Relaxed structures: amorphous Fe61B21P18

A learned potential made each cell by melting and quenching, and DFT then relaxed it at 0 K.

A cell of the glass, with its volume free (B20Fe60P18), relaxed in r2SCAN:
98
Lattice="10.0934 0 0 0 10.0934 0 0 0 10.0934" pbc="T T T"
B 8.751 6.431 0.379
Fe 6.739 6.157 0.485
B 1.586 2.991 0.68
Fe 4.021 0.164 0.793
P 7.964 2.657 0.806
Fe 5.863 3.897 0.833
Fe 0.055 1.641 0.876
Fe 2.071 6.87 0.901
Fe 4.757 7.77 0.913
Fe 1.436 9.613 0.899
Fe 3.571 2.903 1.022
Fe 7.698 8.395 0.989
P 3.693 5.382 1.175
B 0.177 6.249 1.197
Fe 9.985 4.141 1.255
B 2.209 1.364 1.519
B 5.973 9.414 1.505
Fe 5.874 1.488 1.596
P 9.137 10.012 1.824
Fe 8.51 5.807 2.28
Fe 9.854 8.026 2.294
B 2.845 9.95 2.413
P 6.357 5.265 2.56
Fe 1.588 2.95 2.802
Fe 4.317 4.166 2.911
Fe 6.183 7.494 2.857
P 1.899 8.216 2.876
Fe 9.013 1.985 2.96
Fe 6.976 3.136 3.039
Fe 3.804 1.563 3.146
Fe 0.983 6.091 3.14
Fe 0.915 0.45 3.187
Fe 3.58 6.735 3.21
Fe 4.839 9.456 3.183
Fe 7.211 10.034 3.184
B 5.843 1.413 3.71
B 2.323 4.651 3.697
Fe 9.922 4.197 3.985
B 5.188 5.702 4.143
P 9.227 6.694 4.178
B 3.2 3.165 4.3
B 2.175 1.653 4.434
B 0.436 2.073 4.448
Fe 2.855 9.52 4.442
Fe 7.242 5.671 4.702
P 6.711 8.538 4.833
Fe 0.338 8.573 4.835
P 9.271 0.527 4.871
Fe 5.343 3.148 4.91
P 8.047 3.599 4.991
B 1.506 5.452 5.02
Fe 7.3 1.581 5.228
Fe 3.566 5.012 5.253
Fe 4.748 7.511 5.384
Fe 5.313 0.251 5.456
Fe 1.568 3.37 5.484
B 5.535 5.199 5.813
Fe 2.237 7.311 5.854
Fe 1.213 0.665 5.994
Fe 3.573 1.881 5.981
Fe 8.351 7.491 6.103
Fe 9.605 2.545 6.488
P 3.216 9.653 6.547
B 5.623 2.149 6.734
Fe 7.138 3.824 7.028
Fe 1.349 5.101 7.053
Fe 9.109 9.82 7.063
P 3.807 6.082 7.159
Fe 6.582 8.802 7.174
P 0.293 7.713 7.257
P 7.006 0.905 7.4
Fe 4.69 3.964 7.38
Fe 6.438 6.131 7.422
P 2.543 3.128 7.548
P 9.262 4.545 7.624
B 0.472 1.198 7.905
Fe 4.239 8.229 7.909
Fe 4.437 0.809 8.021
Fe 1.615 9.484 8.17
Fe 2.136 6.918 8.454
Fe 8.348 7.132 8.538
Fe 8.701 1.653 8.859
Fe 6.313 2.383 8.948
Fe 0.515 3.14 8.895
B 6.091 4.475 8.886
P 6.102 7.658 9.105
Fe 0.293 5.67 9.276
Fe 4.565 5.841 9.253
P 8.386 9.492 9.263
B 0.169 0.234 9.387
Fe 2.29 1.482 9.382
B 4.558 3.582 9.378
Fe 8.08 4.424 9.507
Fe 2.518 4.457 9.469
Fe 6.116 9.991 9.57
Fe 0.087 8.062 9.79
P 2.93 8.566 9.798
B 4.641 1.808 9.86

A cell of the glass, with its volume free (B22Fe62P18), relaxed in r2SCAN:
102
Lattice="10.198 0 0 0 10.198 0 0 0 10.198" pbc="T T T"
Fe 3.388 4.709 0.041
B 5.945 7.094 0.219
Fe 7.979 7.681 0.362
Fe 5.866 5.006 0.503
P 9.62 9.27 0.523
Fe 6.565 2.265 0.607
P 2.175 6.483 0.621
B 3.07 2.636 0.736
B 4.311 9.703 0.839
B 5.975 0.105 0.933
Fe 9.659 1.769 0.897
Fe 10.151 6.518 0.94
Fe 8.571 4.054 1.038
Fe 4.032 7.614 1.017
B 6.367 8.585 1.111
B 4.617 3.468 1.276
Fe 1.15 3.93 1.281
B 2.247 1.48 1.812
Fe 4.464 1.357 1.863
Fe 0.735 0.04 2.027
P 8.135 6.102 1.991
Fe 7.891 10.123 2.008
Fe 3.962 5.451 2.235
Fe 6.062 6.816 2.283
Fe 2.978 9.577 2.414
P 7.838 2.233 2.463
B 0.919 2.155 2.614
B 9.682 3.149 2.644
Fe 1.901 7.417 2.737
Fe 3.032 3.25 2.759
Fe 9.522 8.172 2.759
Fe 5.371 9.23 2.754
Fe 5.859 3.552 2.956
Fe 9.916 5.319 3.042
B 4.041 7.654 3.133
P 1.914 5.197 3.289
B 4.41 0.457 3.816
Fe 9.652 1.141 3.822
B 4.517 2.173 3.858
P 7.335 9.032 3.935
Fe 6.565 1.098 4.026
P 1.027 9.278 4.008
Fe 2.399 1.267 4.137
P 5.316 5.463 4.105
Fe 0.823 3.47 4.286
Fe 8.09 6.782 4.27
Fe 8.317 3.217 4.374
Fe 3.332 6.314 4.588
Fe 5.657 7.583 4.704
Fe 3.295 9.02 4.824
B 5.376 9.637 4.855
Fe 0.692 6.883 5.008
P 9.243 5.022 5.186
Fe 9.276 8.71 5.15
Fe 4.399 3.657 5.304
P 2.393 4.524 5.555
Fe 6.913 5.106 5.605
P 6.58 2.704 5.708
Fe 4.62 1.175 5.76
Fe 0.726 0.186 6.045
P 0.021 2.36 5.96
Fe 8.387 1.27 6.069
Fe 6.935 9.518 6.172
B 2.833 0.306 6.36
Fe 2.295 2.366 6.383
P 2.846 7.325 6.405
P 6.906 7.216 6.557
Fe 4.815 6.153 6.756
B 9.048 9.704 6.846
Fe 0.589 4.436 6.939
Fe 9.323 6.454 6.934
Fe 4.664 8.842 6.953
Fe 8.386 3.774 7.117
B 0.065 8.49 7.113
B 4.206 2.586 7.334
B 1.163 7.068 7.339
Fe 5.697 4.045 7.419
Fe 3.231 4.424 7.685
Fe 2.082 9.058 7.706
B 7.914 0.319 7.828
Fe 6.419 1.804 7.849
P 1.609 0.999 8.044
B 6.232 9.959 8.087
Fe 4.053 0.644 8.158
Fe 8.073 8.332 8.17
Fe 6.591 6.245 8.571
Fe 3.205 6.816 8.608
Fe 9.948 10.156 8.646
B 4.722 5.319 8.787
Fe 8.658 2.097 8.872
Fe 2.098 2.917 9.05
Fe 1.216 5.495 8.993
Fe 8.845 5.46 9.115
Fe 0.147 7.717 9.076
P 7.12 3.845 9.17
Fe 4.598 2.75 9.431
B 5.627 0.794 9.531
P 10.181 3.631 9.505
P 3.355 8.888 9.462
Fe 5.503 8.853 9.519
Fe 7.654 0.058 9.833
Fe 2.604 0.681 10.169

A cell of the glass, with its volume free (B20Fe60P18), relaxed in r2SCAN:
98
Lattice="10.0321 0 0 0 10.0321 0 0 0 10.0321" pbc="T T T"
P 3.589 9.547 0.014
B 3.204 5.527 0.09
Fe 6.307 9.547 0.149
B 8.053 0.909 0.422
Fe 4.207 1.63 0.5
Fe 4.355 7.403 0.624
B 6.399 1.606 0.782
Fe 8.157 2.999 0.762
Fe 1.271 5.876 0.797
P 9.359 6.963 0.898
Fe 1.978 8.348 0.914
Fe 1.739 1.5 1.221
Fe 2.594 3.818 1.374
Fe 4.748 5.159 1.492
Fe 6.749 7.11 1.533
Fe 8.409 8.999 1.645
B 5.403 0.546 1.827
P 0.329 3.629 1.802
P 6.904 4.641 1.932
Fe 9.568 1.42 1.954
Fe 8.994 5.307 2.218
B 5.98 9.02 2.198
Fe 5.32 2.641 2.323
P 2.79 6.767 2.254
P 0.863 9.622 2.279
Fe 3.343 0.159 2.543
B 3.242 2.215 2.502
Fe 7.354 0.871 2.668
Fe 4.727 7.51 3.228
Fe 1.404 5.201 3.27
Fe 7.993 3.269 3.442
P 8.819 7.17 3.384
P 3.39 4.145 3.454
Fe 1.414 2.635 3.623
Fe 1.88 8.163 3.673
Fe 5.473 4.648 3.797
Fe 6.978 8.205 3.759
Fe 9.375 9.261 3.929
Fe 5.434 0.174 4.019
P 9.536 1.447 4.163
P 6.087 2.491 4.346
Fe 3.81 2.227 4.487
P 9.545 4.62 4.458
Fe 1.571 0.335 4.676
Fe 3.257 6.161 4.72
P 3.551 9.233 4.652
P 6.214 6.345 4.926
Fe 0.533 6.702 5.031
Fe 7.688 1.362 5.238
B 0.448 8.75 5.542
B 2.011 2.098 5.574
P 6.974 9.41 5.578
Fe 7.231 4.077 5.73
Fe 1.738 4.274 5.753
Fe 8.2 7.453 5.787
Fe 5.072 8.115 5.806
Fe 9.607 2.854 6.062
Fe 4.63 4.421 6.304
Fe 2.352 8.11 6.282
Fe 5.564 2.042 6.409
B 3.339 2.793 6.452
Fe 9.255 5.352 6.532
Fe 3.376 0.595 6.675
P 0.941 0.343 6.774
Fe 8.833 9.746 6.916
B 7.632 2.392 6.992
P 3.847 6.489 6.952
B 1.193 5.899 7.104
Fe 6.547 5.949 7.177
Fe 0.182 7.743 7.385
Fe 1.655 2.344 7.576
P 5.343 0.267 7.734
B 6.198 3.644 7.711
B 0.428 4.068 7.656
Fe 6.817 8.679 7.683
B 8.334 6.737 7.776
Fe 4.331 8.362 8.239
Fe 9.333 1.657 8.327
Fe 4.273 2.696 8.26
Fe 8.269 3.944 8.261
Fe 2.434 4.534 8.295
Fe 1.937 9.446 8.528
Fe 6.795 1.631 8.732
Fe 2.355 6.903 8.713
Fe 4.811 5.424 8.767
B 2.981 1.122 8.863
Fe 9.951 5.777 8.88
B 8.138 9.943 8.997
P 6.177 7.258 9.25
B 1.203 1.35 9.29
Fe 8.463 7.989 9.32
B 0.636 7.896 9.458
B 2.541 2.67 9.567
Fe 0.5 3.361 9.658
Fe 7.526 5.562 9.814
B 3.912 3.868 9.9
Fe 6.001 3.586 9.953
Fe 0.004 9.885 10.024

A cell of the glass, with its volume free (B22Fe62P18), relaxed in r2SCAN:
102
Lattice="10.2017 0 0 0 10.2017 0 0 0 10.2017" pbc="T T T"
Fe 2.901 2.374 0.006
P 2.513 6.345 0.177
Fe 2.995 8.542 0.165
Fe 5.358 1.579 0.305
Fe 8.352 2.544 0.329
B 3.492 0.471 0.393
Fe 7.753 6.472 0.589
Fe 10.125 7.675 0.622
Fe 5.87 8.194 0.615
B 1.536 3.836 0.703
Fe 6.208 4.061 0.782
P 8.022 9.015 0.979
Fe 3.584 4.495 1.115
B 8.32 4.502 1.066
Fe 1.686 0.047 1.322
B 9.969 1.389 1.276
B 3.56 1.504 1.77
B 6.02 6.462 1.9
Fe 4.374 9.713 1.948
Fe 10.018 3.446 2.001
Fe 1.463 5.569 1.972
Fe 3.936 6.962 1.982
P 6.798 2.202 2.069
Fe 2.227 3.046 2.449
B 5.022 5.127 2.395
B 2.7 8.693 2.393
Fe 9.646 9.416 2.408
Fe 9.321 5.81 2.451
B 0.552 7.449 2.632
Fe 7.692 7.616 2.723
B 5.559 8.1 2.703
Fe 6.838 10.013 2.742
Fe 7.149 4.839 2.797
Fe 4.738 3.054 2.917
P 0.642 1.057 3.019
Fe 8.732 1.62 3.02
B 2.22 7.183 3.179
B 0.848 4.353 3.62
P 4.958 0.792 3.691
Fe 2.799 0.958 3.661
Fe 3.283 5.287 3.768
B 9.54 7.823 3.86
Fe 1.254 8.941 3.966
Fe 5.586 6.312 4.1
Fe 3.889 8.43 4.193
Fe 0.678 6.189 4.327
Fe 6.694 2.36 4.38
Fe 9.018 4.175 4.386
P 6.464 8.365 4.519
Fe 0.812 2.557 4.619
P 3.083 3.005 4.593
Fe 8.468 9.647 4.678
Fe 8.091 6.576 4.89
P 6.804 4.581 5.052
P 8.883 2.004 5.179
P 2.318 7.086 5.341
Fe 5.988 0.118 5.417
P 1.412 0.391 5.553
Fe 4.767 3.974 5.601
B 0.5 4.407 5.635
B 9.671 5.736 5.943
Fe 0.018 7.896 5.884
Fe 3.576 1.201 6.133
Fe 4.308 6.864 6.167
P 5.834 2.097 6.487
Fe 2.264 3.833 6.543
Fe 2.387 8.893 6.523
P 4.514 9.28 6.553
Fe 8.401 4.166 6.74
Fe 6.577 8.209 6.804
Fe 7.934 1.052 6.873
Fe 0.056 2.538 7.002
Fe 6.262 5.552 7.034
P 8.799 9.165 7.055
Fe 8.492 6.761 7.299
P 4.045 5.019 7.442
Fe 0.613 0.167 7.849
Fe 0.232 5.242 7.838
Fe 4.279 2.711 7.994
Fe 5.641 0.374 8.129
P 2.076 2.158 8.064
Fe 2.498 6.685 8.084
Fe 0.27 7.993 8.319
B 9.173 1.604 8.54
Fe 4.479 8.206 8.478
B 2.18 8.749 8.473
Fe 3.273 0.311 8.57
Fe 6.643 2.895 8.62
B 9.192 3.447 8.65
P 6.48 7.026 8.758
Fe 2.451 4.445 9.013
Fe 7.82 4.937 9.032
Fe 8.05 8.474 9.073
P 7.571 0.687 9.205
B 9.274 6.576 9.21
Fe 0.513 2.435 9.724
B 4.619 3.57 9.776
Fe 4.918 5.833 9.78
B 1.115 9.254 9.767
B 4.768 9.718 9.936
Fe 9.598 0.067 10.059
Fe 10.068 4.889 10.184
